Relaxed structures: Fd-3m ZrMo2(110) on Fm-3m TiC(100)

2 cells of ZrMo2(110) on 9 of TiC(100), with [1-12] along [011]; the film is strained by +4.8% and −1.2% in the plane and −1.3% along its normal. The learned potential PET-MAD placed the film on the substrate, for up to three pairs of terminations. DFT then relaxed up to 6 Å on each side of the interface, with the rest of the substrate held and the rest of the film rigid, and the same atoms of each slab alone.

The interface (54 C, 40 Mo, 54 Ti and 20 Zr atoms), relaxed in r2SCAN+rVV10:
168
Lattice="-9.1767 0 0 -3.0589 -9.1767 0 0 0 38.4" pbc="T T F"
C -9.178 -6.118 6.949
C -6.119 -6.118 6.949
C -3.06 -6.118 6.949
C -9.178 -3.059 6.949
C -6.119 -3.059 6.949
C -3.06 -3.059 6.949
C -6.119 0 6.949
C -3.06 0 6.949
C -0.001 0 6.949
Ti -10.708 -7.647 7.05
Ti -7.649 -7.647 7.05
Ti -4.59 -7.647 7.05
Ti -7.649 -4.588 7.05
Ti -4.59 -4.588 7.05
Ti -1.531 -4.588 7.05
Ti -7.649 -1.529 7.05
Ti -4.59 -1.529 7.05
Ti -1.531 -1.529 7.05
Ti -9.178 -9.175 9.139
Ti -6.119 -9.175 9.139
Ti -3.06 -9.175 9.139
C -10.708 -7.648 9.123
C -7.649 -7.648 9.123
C -4.59 -7.648 9.123
Ti -9.178 -6.116 9.139
Ti -6.119 -6.116 9.139
Ti -3.06 -6.116 9.139
C -7.649 -4.589 9.123
C -4.59 -4.589 9.123
C -1.531 -4.589 9.123
Ti -9.178 -3.057 9.139
Ti -6.119 -3.057 9.139
Ti -3.06 -3.057 9.139
C -7.649 -1.53 9.123
C -4.59 -1.53 9.123
C -1.531 -1.53 9.123
Ti -10.707 -7.645 11.284
Ti -7.648 -7.645 11.284
Ti -4.589 -7.645 11.284
C -9.177 -6.119 11.276
C -6.118 -6.119 11.276
C -3.059 -6.119 11.276
Ti -7.648 -4.586 11.284
Ti -4.589 -4.586 11.284
Ti -1.53 -4.586 11.284
C -9.177 -3.06 11.276
C -6.118 -3.06 11.276
C -3.059 -3.06 11.276
Ti -7.648 -1.527 11.284
Ti -4.589 -1.527 11.284
Ti -1.53 -1.527 11.284
C -6.118 -0.001 11.276
C -3.059 -0.001 11.276
C 0 -0.001 11.276
C -7.647 -7.648 13.448
Ti -9.177 -6.117 13.416
Ti -6.118 -6.119 13.416
Ti -3.06 -6.115 13.416
C -1.531 -4.585 13.448
Ti -9.181 -3.051 13.437
Ti -6.115 -3.044 13.431
Ti -3.059 -3.049 13.442
Ti -6.114 -0.006 13.437
Ti -3.06 -0.009 13.442
Ti -0.004 -0.014 13.431
C -10.707 -7.645 13.454
C -4.59 -7.649 13.454
C -7.647 -4.589 13.454
C -4.588 -4.585 13.454
C -7.648 -1.529 13.451
C -4.586 -1.522 13.456
C -1.533 -1.535 13.456
Ti -10.72 -7.664 15.539
Ti -4.584 -7.652 15.549
Ti -7.635 -4.571 15.539
Ti -4.594 -4.582 15.549
C -9.187 -9.159 15.64
Ti -7.64 -7.654 15.564
C -9.177 -6.117 15.588
C -6.111 -6.116 15.589
C -3.067 -6.118 15.588
Ti -1.537 -4.58 15.564
C -9.168 -3.075 15.64
C -6.114 -3.05 15.602
Ti -7.648 -1.529 15.583
Ti -4.583 -1.514 15.609
Ti -1.536 -1.543 15.609
C -0.005 -0.007 15.602
C -6.106 -9.167 15.658
C -3.071 -3.067 15.658
Ti -9.177 -6.117 17.582
Ti -6.116 -6.102 17.616
Ti -3.062 -6.132 17.616
Ti -9.204 -9.098 17.728
Ti -9.15 -3.136 17.728
Ti -6.111 -2.996 17.656
Ti -9.185 -0.061 17.656
Ti -6.083 -9.146 17.759
C -7.649 -7.614 17.834
C -10.705 -4.62 17.834
Ti -3.094 -3.088 17.759
C -1.536 -1.577 17.835
C -4.582 -1.48 17.835
C -7.648 -1.529 17.859
C -10.748 -7.6 17.971
C -4.532 -7.628 18.004
C -7.606 -4.634 17.973
C -4.645 -4.606 18.004
Mo -4.588 -6.116 19.947
Mo -7.647 -1.528 19.931
Mo -3.032 -8.06 19.959
Zr -7.673 -6.867 19.997
Zr -10.68 -5.364 19.998
Mo -6.144 -4.172 19.958
Zr -1.428 -1.817 20.053
Zr -4.69 -1.238 20.053
Mo -9.953 -8.457 21.167
Mo -5.409 -8.417 21.245
Mo -8.4 -3.775 21.167
Mo -3.766 -3.814 21.245
Mo -7.676 -8.46 22.544
Zr -3.04 -6.673 22.543
Mo -9.176 -6.115 22.532
Zr -6.135 -5.558 22.542
Mo -1.5 -3.771 22.545
Zr -6.143 -2.189 22.586
Mo -3.058 -1.527 22.582
Zr -9.15 -0.865 22.585
Mo -9.93 -8.402 23.861
Mo -5.354 -8.394 23.885
Mo -8.421 -3.828 23.861
Mo -3.82 -3.836 23.885
Mo -3.058 -8.409 25.188
Zr -7.646 -6.7 25.187
Mo -4.588 -6.116 25.188
Zr -10.705 -5.529 25.19
Mo -6.117 -3.82 25.188
Zr -1.528 -2.111 25.187
Mo -7.647 -1.528 25.188
Zr -4.587 -0.941 25.19
Mo -9.94 -8.409 26.511
Mo -5.353 -8.407 26.512
Mo -8.412 -3.818 26.512
Mo -3.822 -3.821 26.511
Mo -7.643 -8.409 27.811
Zr -3.064 -6.691 27.844
Mo -9.172 -6.116 27.807
Zr -6.104 -5.532 27.845
Mo -1.525 -3.82 27.811
Zr -6.123 -2.103 27.844
Mo -3.054 -1.528 27.807
Zr -9.163 -0.944 27.845
Mo -9.916 -8.393 29.14
Mo -5.367 -8.424 29.136
Mo -8.426 -3.835 29.136
Mo -3.798 -3.804 29.14
Zr -7.644 -6.687 30.386
Zr -10.695 -5.538 30.385
Zr -1.526 -2.099 30.386
Zr -4.577 -0.95 30.385
Mo -3.054 -8.41 30.465
Mo -4.581 -6.117 30.488
Mo -6.112 -3.822 30.465
Mo -7.639 -1.528 30.488
Mo -9.955 -8.503 31.545
Mo -5.326 -8.326 31.545
Mo -3.837 -3.915 31.545
Mo -8.385 -3.738 31.545

The strained slab of Fd-3m ZrMo2(110) alone (40 Mo and 20 Zr atoms), relaxed in r2SCAN+rVV10:
60
Lattice="-9.1767 0 0 -3.0589 -9.1767 0 0 0 25.6" pbc="T T F"
Mo -3.054 -8.422 7.024
Zr -7.6 -6.627 7.135
Mo -4.42 -6.222 7.085
Zr -10.69 -5.602 7.081
Mo -6.117 -3.814 7.131
Zr -1.543 -2.045 7.077
Mo -7.817 -1.416 7.077
Zr -4.627 -1.01 7.136
Mo -3.89 -3.905 8.197
Mo -8.349 -3.738 8.201
Mo -9.941 -8.41 8.273
Mo -5.344 -8.405 8.271
Mo -1.528 -3.818 9.51
Mo -7.642 -8.406 9.568
Zr -3.049 -6.717 9.581
Mo -9.154 -6.091 9.556
Zr -6.1 -5.519 9.589
Zr -6.13 -2.114 9.589
Mo -3.074 -1.546 9.554
Zr -9.18 -0.92 9.581
Mo -9.933 -8.402 10.928
Mo -5.353 -8.409 10.929
Mo -8.42 -3.821 10.903
Mo -3.808 -3.813 10.9
Mo -3.055 -8.405 12.207
Zr -7.644 -6.696 12.206
Mo -4.586 -6.112 12.207
Zr -10.702 -5.525 12.209
Mo -6.114 -3.816 12.207
Zr -1.526 -2.107 12.206
Mo -7.644 -1.524 12.207
Zr -4.584 -0.937 12.209
Mo -9.938 -8.405 13.531
Mo -5.35 -8.403 13.532
Mo -8.409 -3.814 13.532
Mo -3.82 -3.817 13.531
Mo -7.64 -8.405 14.83
Mo -9.169 -6.112 14.826
Mo -1.522 -3.816 14.83
Mo -3.052 -1.524 14.826
Zr -3.062 -6.687 14.864
Zr -6.101 -5.528 14.864
Zr -6.121 -2.099 14.864
Zr -9.16 -0.94 14.864
Mo -9.913 -8.389 16.16
Mo -5.365 -8.42 16.155
Mo -8.424 -3.831 16.155
Mo -3.796 -3.8 16.16
Zr -7.642 -6.683 17.405
Zr -10.692 -5.535 17.404
Zr -1.524 -2.095 17.405
Zr -4.574 -0.946 17.404
Mo -3.051 -8.406 17.484
Mo -4.578 -6.113 17.507
Mo -6.11 -3.818 17.484
Mo -7.637 -1.524 17.507
Mo -9.953 -8.499 18.564
Mo -5.323 -8.322 18.564
Mo -3.835 -3.911 18.564
Mo -8.382 -3.734 18.564

The interface (54 C, 40 Mo, 54 Ti and 20 Zr atoms), relaxed in r2SCAN+rVV10:
168
Lattice="-9.1767 0 0 -3.0589 -9.1767 0 0 0 38.4" pbc="T T F"
C -9.178 -6.118 6.803
C -6.119 -6.118 6.803
C -3.06 -6.118 6.803
C -9.178 -3.059 6.803
C -6.119 -3.059 6.803
C -3.06 -3.059 6.803
C -6.119 0 6.803
C -3.06 0 6.803
C -0.001 0 6.803
Ti -10.708 -7.647 6.904
Ti -7.649 -7.647 6.904
Ti -4.59 -7.647 6.904
Ti -7.649 -4.588 6.904
Ti -4.59 -4.588 6.904
Ti -1.531 -4.588 6.904
Ti -7.649 -1.529 6.904
Ti -4.59 -1.529 6.904
Ti -1.531 -1.529 6.904
Ti -9.178 -9.175 8.993
Ti -6.119 -9.175 8.993
Ti -3.06 -9.175 8.993
C -10.708 -7.648 8.977
C -7.649 -7.648 8.977
C -4.59 -7.648 8.977
Ti -9.178 -6.116 8.993
Ti -6.119 -6.116 8.993
Ti -3.06 -6.116 8.993
C -7.649 -4.589 8.977
C -4.59 -4.589 8.977
C -1.531 -4.589 8.977
Ti -9.178 -3.057 8.993
Ti -6.119 -3.057 8.993
Ti -3.06 -3.057 8.993
C -7.649 -1.53 8.977
C -4.59 -1.53 8.977
C -1.531 -1.53 8.977
Ti -10.707 -7.645 11.138
Ti -7.648 -7.645 11.138
Ti -4.589 -7.645 11.138
C -9.177 -6.119 11.13
C -6.118 -6.119 11.13
C -3.059 -6.119 11.13
Ti -7.648 -4.586 11.138
Ti -4.589 -4.586 11.138
Ti -1.53 -4.586 11.138
C -9.177 -3.06 11.13
C -6.118 -3.06 11.13
C -3.059 -3.06 11.13
Ti -7.648 -1.527 11.138
Ti -4.589 -1.527 11.138
Ti -1.53 -1.527 11.138
C -6.118 -0.001 11.13
C -3.059 -0.001 11.13
C 0 -0.001 11.13
Ti -12.234 -9.174 13.294
Ti -6.121 -9.165 13.284
C -10.714 -7.651 13.309
C -7.643 -7.647 13.306
C -4.59 -7.646 13.306
Ti -9.176 -6.12 13.284
Ti -6.115 -6.121 13.295
Ti -3.062 -6.123 13.282
C -10.704 -4.587 13.278
C -7.65 -4.585 13.313
C -4.588 -4.587 13.31
Ti -9.171 -3.058 13.282
Ti -6.123 -3.054 13.286
Ti -3.064 -3.058 13.279
C -7.649 -1.53 13.309
C -4.591 -1.526 13.288
C -1.527 -1.526 13.32
Ti -6.12 -0.001 13.291
Ti -10.714 -7.67 15.426
Ti -7.636 -7.631 15.436
C -9.17 -6.129 15.447
C -3.07 -6.127 15.438
Ti -7.646 -4.598 15.423
Ti -4.601 -4.583 15.416
Ti -1.527 -4.58 15.392
Ti -4.584 -1.519 15.407
Ti -1.522 -1.516 15.389
C -9.187 -9.172 15.456
C -6.099 -9.171 15.472
Ti -4.588 -7.658 15.451
C -6.119 -6.099 15.5
C -6.126 -3.068 15.47
C -9.18 -3.045 15.484
C -3.049 -3.04 15.468
Ti -7.673 -1.531 15.456
C -0.013 -0.014 15.542
Ti -9.218 -9.149 17.495
Ti -6.097 -9.106 17.536
Ti -9.145 -6.179 17.494
Ti -3.101 -6.153 17.454
C -1.543 -4.604 17.463
Ti -6.121 -3.078 17.515
Ti -3.057 -3.024 17.527
C -4.602 -1.509 17.525
Ti -6.114 -6.059 17.617
Ti -9.17 -3.086 17.574
C -7.604 -7.639 17.716
C -4.568 -7.601 17.74
C -7.636 -1.561 17.743
Ti -9.178 -0.019 17.724
C -10.706 -7.662 17.762
C -7.693 -4.59 17.811
C -4.582 -4.562 17.775
C -1.557 -1.542 18.111
Mo -1.703 -4.996 19.377
Mo -4.808 -1.236 19.47
Mo -7.396 -7.592 19.873
Mo -8.399 -4.991 19.924
Zr -10.27 -7.839 20.122
Zr -4.34 -7.075 20.074
Zr -4.301 -3.887 20.105
Mo -1.074 -2.714 20.146
Zr -7.353 -2.046 20.065
Mo -2.482 -0.668 20.08
Mo -6.502 -5.278 21.386
Mo -0.336 -0.522 21.44
Mo -1.844 -5.116 21.733
Mo -4.95 -0.462 21.725
Zr -5.7 -8.024 22.788
Mo -2.661 -7.424 22.827
Zr -8.723 -6.795 22.786
Mo -4.245 -5.184 22.82
Zr -8.695 -3.373 22.78
Mo -5.694 -2.856 22.798
Zr -2.639 -2.263 22.771
Mo -7.293 -0.491 22.82
Mo -6.451 -5.103 24.114
Mo -0.342 -0.527 24.138
Mo -1.851 -5.096 24.168
Mo -4.926 -0.511 24.173
Zr -10.267 -7.978 25.452
Mo -7.209 -7.394 25.453
Zr -4.149 -6.807 25.455
Mo -8.737 -5.098 25.453
Zr -4.149 -3.389 25.452
Mo -1.091 -2.806 25.453
Zr -7.208 -2.219 25.455
Mo -2.619 -0.51 25.453
Mo -1.87 -5.114 26.747
Mo -4.929 -0.526 26.747
Mo -6.432 -5.089 26.757
Mo -0.314 -0.5 26.757
Zr -5.659 -7.969 28.114
Mo -2.608 -7.413 28.086
Zr -8.692 -6.779 28.073
Mo -4.17 -5.096 28.086
Zr -8.718 -3.381 28.114
Mo -5.667 -2.825 28.086
Zr -2.574 -2.191 28.073
Mo -7.229 -0.508 28.086
Mo -1.802 -5.1 29.318
Mo -4.861 -0.512 29.318
Mo -6.41 -5.046 29.518
Mo -0.292 -0.458 29.518
Zr -10.119 -7.88 30.632
Mo -7.156 -7.289 30.604
Zr -4.04 -6.734 30.614
Zr -4.001 -3.292 30.632
Mo -1.038 -2.701 30.604
Zr -7.099 -2.145 30.614
Mo -8.586 -5.047 30.669
Mo -2.468 -0.459 30.669
Mo -1.667 -4.992 31.68
Mo -4.726 -0.404 31.68

The strained slab of Fd-3m ZrMo2(110) alone (40 Mo and 20 Zr atoms), relaxed in r2SCAN+rVV10:
60
Lattice="-9.1767 0 0 -3.0589 -9.1767 0 0 0 25.6" pbc="T T F"
Mo -1.783 -4.992 6.503
Mo -4.843 -0.403 6.502
Mo -8.68 -5.054 7.537
Mo -2.563 -0.465 7.537
Zr -10.2 -7.843 7.636
Mo -7.234 -7.321 7.588
Zr -4.136 -6.741 7.626
Zr -4.082 -3.255 7.637
Mo -1.116 -2.733 7.588
Zr -7.195 -2.152 7.626
Mo -6.521 -5.109 8.777
Mo -0.404 -0.521 8.776
Mo -1.871 -5.059 8.926
Mo -4.93 -0.471 8.926
Zr -5.683 -7.939 10.142
Zr -8.742 -3.351 10.142
Mo -2.639 -7.357 10.161
Zr -8.736 -6.764 10.179
Mo -4.198 -5.056 10.169
Mo -5.698 -2.768 10.161
Zr -2.618 -2.176 10.18
Mo -7.257 -0.468 10.169
Mo -6.448 -5.053 11.484
Mo -1.855 -5.053 11.515
Mo -4.914 -0.465 11.515
Mo -0.33 -0.464 11.484
Zr -10.276 -7.94 12.8
Mo -7.218 -7.356 12.802
Zr -4.158 -6.769 12.804
Mo -8.747 -5.06 12.802
Zr -4.159 -3.352 12.8
Mo -1.1 -2.768 12.802
Zr -7.217 -2.181 12.804
Mo -2.629 -0.472 12.802
Mo -6.441 -5.051 14.106
Mo -1.879 -5.077 14.096
Mo -4.938 -0.488 14.096
Mo -0.323 -0.462 14.106
Mo -2.617 -7.375 15.435
Zr -8.701 -6.742 15.421
Mo -4.179 -5.059 15.435
Mo -5.676 -2.787 15.435
Zr -2.583 -2.153 15.421
Mo -7.238 -0.47 15.435
Zr -5.668 -7.931 15.463
Zr -8.727 -3.343 15.463
Mo -1.812 -5.062 16.667
Mo -4.87 -0.474 16.667
Mo -6.419 -5.008 16.867
Mo -0.301 -0.42 16.867
Zr -10.128 -7.842 17.98
Mo -7.165 -7.252 17.952
Zr -4.049 -6.696 17.963
Mo -8.595 -5.009 18.017
Zr -4.01 -3.254 17.98
Mo -1.047 -2.663 17.952
Zr -7.108 -2.107 17.963
Mo -2.477 -0.421 18.017
Mo -1.676 -4.954 19.029
Mo -4.735 -0.366 19.029

The interface (54 C, 40 Mo, 54 Ti and 20 Zr atoms), relaxed in r2SCAN+rVV10:
168
Lattice="-9.1767 0 0 -3.0589 -9.1767 0 0 0 38.4" pbc="T T F"
C -9.178 -6.118 7.121
C -6.119 -6.118 7.121
C -3.06 -6.118 7.121
C -9.178 -3.059 7.121
C -6.119 -3.059 7.121
C -3.06 -3.059 7.121
C -6.119 0 7.121
C -3.06 0 7.121
C -0.001 0 7.121
Ti -10.708 -7.647 7.222
Ti -7.649 -7.647 7.222
Ti -4.59 -7.647 7.222
Ti -7.649 -4.588 7.222
Ti -4.59 -4.588 7.222
Ti -1.531 -4.588 7.222
Ti -7.649 -1.529 7.222
Ti -4.59 -1.529 7.222
Ti -1.531 -1.529 7.222
Ti -9.178 -9.175 9.311
Ti -6.119 -9.175 9.311
Ti -3.06 -9.175 9.311
C -10.708 -7.648 9.294
C -7.649 -7.648 9.294
C -4.59 -7.648 9.294
Ti -9.178 -6.116 9.311
Ti -6.119 -6.116 9.311
Ti -3.06 -6.116 9.311
C -7.649 -4.589 9.294
C -4.59 -4.589 9.294
C -1.531 -4.589 9.294
Ti -9.178 -3.057 9.311
Ti -6.119 -3.057 9.311
Ti -3.06 -3.057 9.311
C -7.649 -1.53 9.294
C -4.59 -1.53 9.294
C -1.531 -1.53 9.294
C -9.177 -6.119 11.447
C -6.118 -6.119 11.447
C -3.059 -6.119 11.447
C -9.177 -3.06 11.447
C -6.118 -3.06 11.447
C -3.059 -3.06 11.447
C -6.118 -0.001 11.447
C -3.059 -0.001 11.447
C 0 -0.001 11.447
Ti -10.707 -7.645 11.455
Ti -7.648 -7.645 11.455
Ti -4.589 -7.645 11.455
Ti -7.648 -4.586 11.455
Ti -4.589 -4.586 11.455
Ti -1.53 -4.586 11.455
Ti -7.648 -1.527 11.455
Ti -4.589 -1.527 11.455
Ti -1.53 -1.527 11.455
Ti -12.22 -9.165 13.595
Ti -6.134 -9.171 13.588
C -7.649 -7.654 13.612
C -10.706 -7.648 13.626
C -4.586 -7.64 13.611
Ti -9.183 -6.121 13.606
Ti -6.117 -6.115 13.598
Ti -3.056 -6.113 13.611
C -7.648 -4.582 13.63
C -4.583 -4.58 13.624
C -1.534 -4.588 13.623
Ti -9.165 -3.069 13.597
Ti -3.072 -3.072 13.603
Ti -6.117 -3.049 13.621
C -7.646 -1.53 13.621
C -4.593 -1.532 13.622
C -1.531 -1.533 13.632
Ti -6.12 -0.007 13.621
Ti -1.53 -1.532 15.637
Ti -7.66 -7.661 15.724
Ti -4.578 -7.638 15.714
C -6.127 -6.114 15.744
Ti -7.64 -4.577 15.732
Ti -10.699 -7.647 15.764
C -9.169 -6.127 15.765
C -3.055 -6.116 15.814
Ti -4.597 -4.585 15.761
Ti -1.53 -4.585 15.76
C -9.191 -3.055 15.81
C -6.122 -3.053 15.83
C -3.047 -3.054 15.84
Ti -7.657 -1.524 15.775
Ti -4.582 -1.535 15.779
C -6.121 -0.004 15.823
C -3.043 -0.006 15.761
C -0.016 0.001 15.768
Ti -6.076 -9.048 17.799
Ti -3.093 -9.044 17.813
Ti -9.096 -6.194 17.794
Ti -6.172 -6.165 17.766
Ti -3.083 -6.14 17.913
C -4.596 -4.593 17.947
Ti -9.148 -3.151 17.891
C -7.719 -1.526 17.949
Ti -9.164 -9.175 17.954
C -7.622 -7.65 18.012
C -4.604 -7.618 18.021
C -10.696 -4.579 17.994
Ti -3.098 -3.19 17.957
Ti -6.139 -3.019 17.957
C -4.548 -1.523 17.962
C -10.701 -7.648 18.079
C -7.649 -4.576 18.105
C -1.532 -1.244 19.074
Mo -8.413 -1.239 19.829
Mo -3.82 -1.189 19.811
Mo -10.167 -5.237 19.895
Mo -5.227 -5.124 19.863
Mo -10.717 -7.786 20.253
Zr -4.518 -8.328 20.502
Zr -7.714 -7.393 20.515
Zr -7.66 -3.835 20.884
Zr -1.547 -2.636 21
Mo -3.054 -5.475 21.137
Mo -4.597 -3.156 21.118
Mo -6.174 -0.928 21.064
Mo -5.396 -5.565 22.349
Mo -8.417 -0.91 22.343
Mo -9.942 -5.536 22.369
Mo -3.828 -0.872 22.36
Zr -9.182 -8.351 23.546
Mo -6.123 -7.814 23.533
Zr -3.08 -7.266 23.557
Mo -7.673 -5.517 23.566
Mo -9.185 -3.211 23.645
Mo -1.526 -0.922 23.573
Zr -3.065 -3.788 23.682
Zr -6.151 -2.652 23.654
Mo -9.955 -5.51 24.919
Mo -5.366 -5.512 24.918
Mo -8.425 -0.924 24.918
Mo -3.837 -0.922 24.919
Zr -4.601 -8.391 26.242
Mo -10.72 -7.808 26.243
Zr -7.66 -7.221 26.245
Mo -3.071 -5.512 26.243
Zr -7.66 -3.803 26.242
Mo -4.602 -3.219 26.243
Zr -1.542 -2.632 26.245
Mo -6.13 -0.923 26.243
Mo -9.943 -5.503 27.546
Mo -5.375 -5.52 27.544
Mo -8.434 -0.932 27.544
Mo -3.825 -0.915 27.546
Zr -9.205 -8.408 28.846
Zr -3.054 -7.201 28.846
Zr -3.087 -3.82 28.846
Zr -6.113 -2.612 28.846
Mo -6.13 -7.81 28.907
Mo -7.661 -5.514 28.907
Mo -9.189 -3.222 28.907
Mo -1.543 -0.926 28.907
Mo -5.328 -5.518 30.25
Mo -8.387 -0.93 30.25
Mo -9.991 -5.508 30.256
Mo -3.874 -0.919 30.256
Zr -4.55 -8.345 31.327
Mo -10.724 -7.807 31.27
Zr -7.719 -7.269 31.328
Zr -7.609 -3.757 31.327
Mo -4.606 -3.219 31.27
Zr -1.601 -2.68 31.328
Mo -3.078 -5.51 31.363
Mo -6.137 -0.921 31.363

The strained slab of Fd-3m ZrMo2(110) alone (40 Mo and 20 Zr atoms), relaxed in r2SCAN+rVV10:
60
Lattice="-9.1767 0 0 -3.0589 -9.1767 0 0 0 25.6" pbc="T T F"
Mo -9.942 -5.6 7.048
Mo -5.377 -5.457 7.048
Mo -3.824 -1.011 7.048
Mo -8.435 -0.869 7.048
Mo -10.719 -7.82 8.109
Mo -3.073 -5.526 8.136
Mo -4.601 -3.231 8.109
Mo -6.131 -0.938 8.136
Zr -4.596 -8.39 8.208
Zr -7.665 -7.249 8.209
Zr -7.655 -3.802 8.208
Zr -1.547 -2.661 8.209
Mo -9.947 -5.522 9.463
Mo -5.375 -5.529 9.462
Mo -8.434 -0.94 9.463
Mo -3.829 -0.934 9.463
Zr -9.194 -8.396 10.77
Mo -6.131 -7.819 10.802
Zr -3.068 -7.241 10.77
Mo -7.661 -5.525 10.802
Zr -3.076 -3.807 10.77
Mo -9.19 -3.23 10.802
Zr -6.127 -2.653 10.77
Mo -1.544 -0.937 10.802
Mo -9.955 -5.523 12.093
Mo -5.366 -5.525 12.092
Mo -8.425 -0.937 12.092
Mo -3.838 -0.934 12.093
Zr -4.602 -8.404 13.416
Mo -10.72 -7.82 13.417
Zr -7.66 -7.234 13.419
Mo -3.072 -5.524 13.417
Zr -7.661 -3.816 13.416
Mo -4.602 -3.232 13.417
Zr -1.542 -2.645 13.419
Mo -6.131 -0.936 13.417
Mo -9.944 -5.516 14.72
Mo -5.376 -5.533 14.718
Mo -8.435 -0.945 14.718
Mo -3.826 -0.928 14.72
Zr -9.206 -8.421 16.02
Zr -3.055 -7.213 16.02
Zr -3.088 -3.832 16.02
Zr -6.113 -2.625 16.02
Mo -6.131 -7.823 16.081
Mo -7.661 -5.527 16.081
Mo -9.19 -3.235 16.081
Mo -1.543 -0.939 16.081
Mo -9.992 -5.521 17.43
Mo -5.329 -5.531 17.424
Mo -8.388 -0.943 17.424
Mo -3.874 -0.932 17.43
Mo -10.724 -7.82 18.444
Mo -4.606 -3.232 18.444
Zr -4.551 -8.358 18.501
Zr -7.719 -7.281 18.502
Mo -3.079 -5.522 18.537
Zr -7.61 -3.77 18.501
Zr -1.601 -2.693 18.502
Mo -6.137 -0.934 18.537
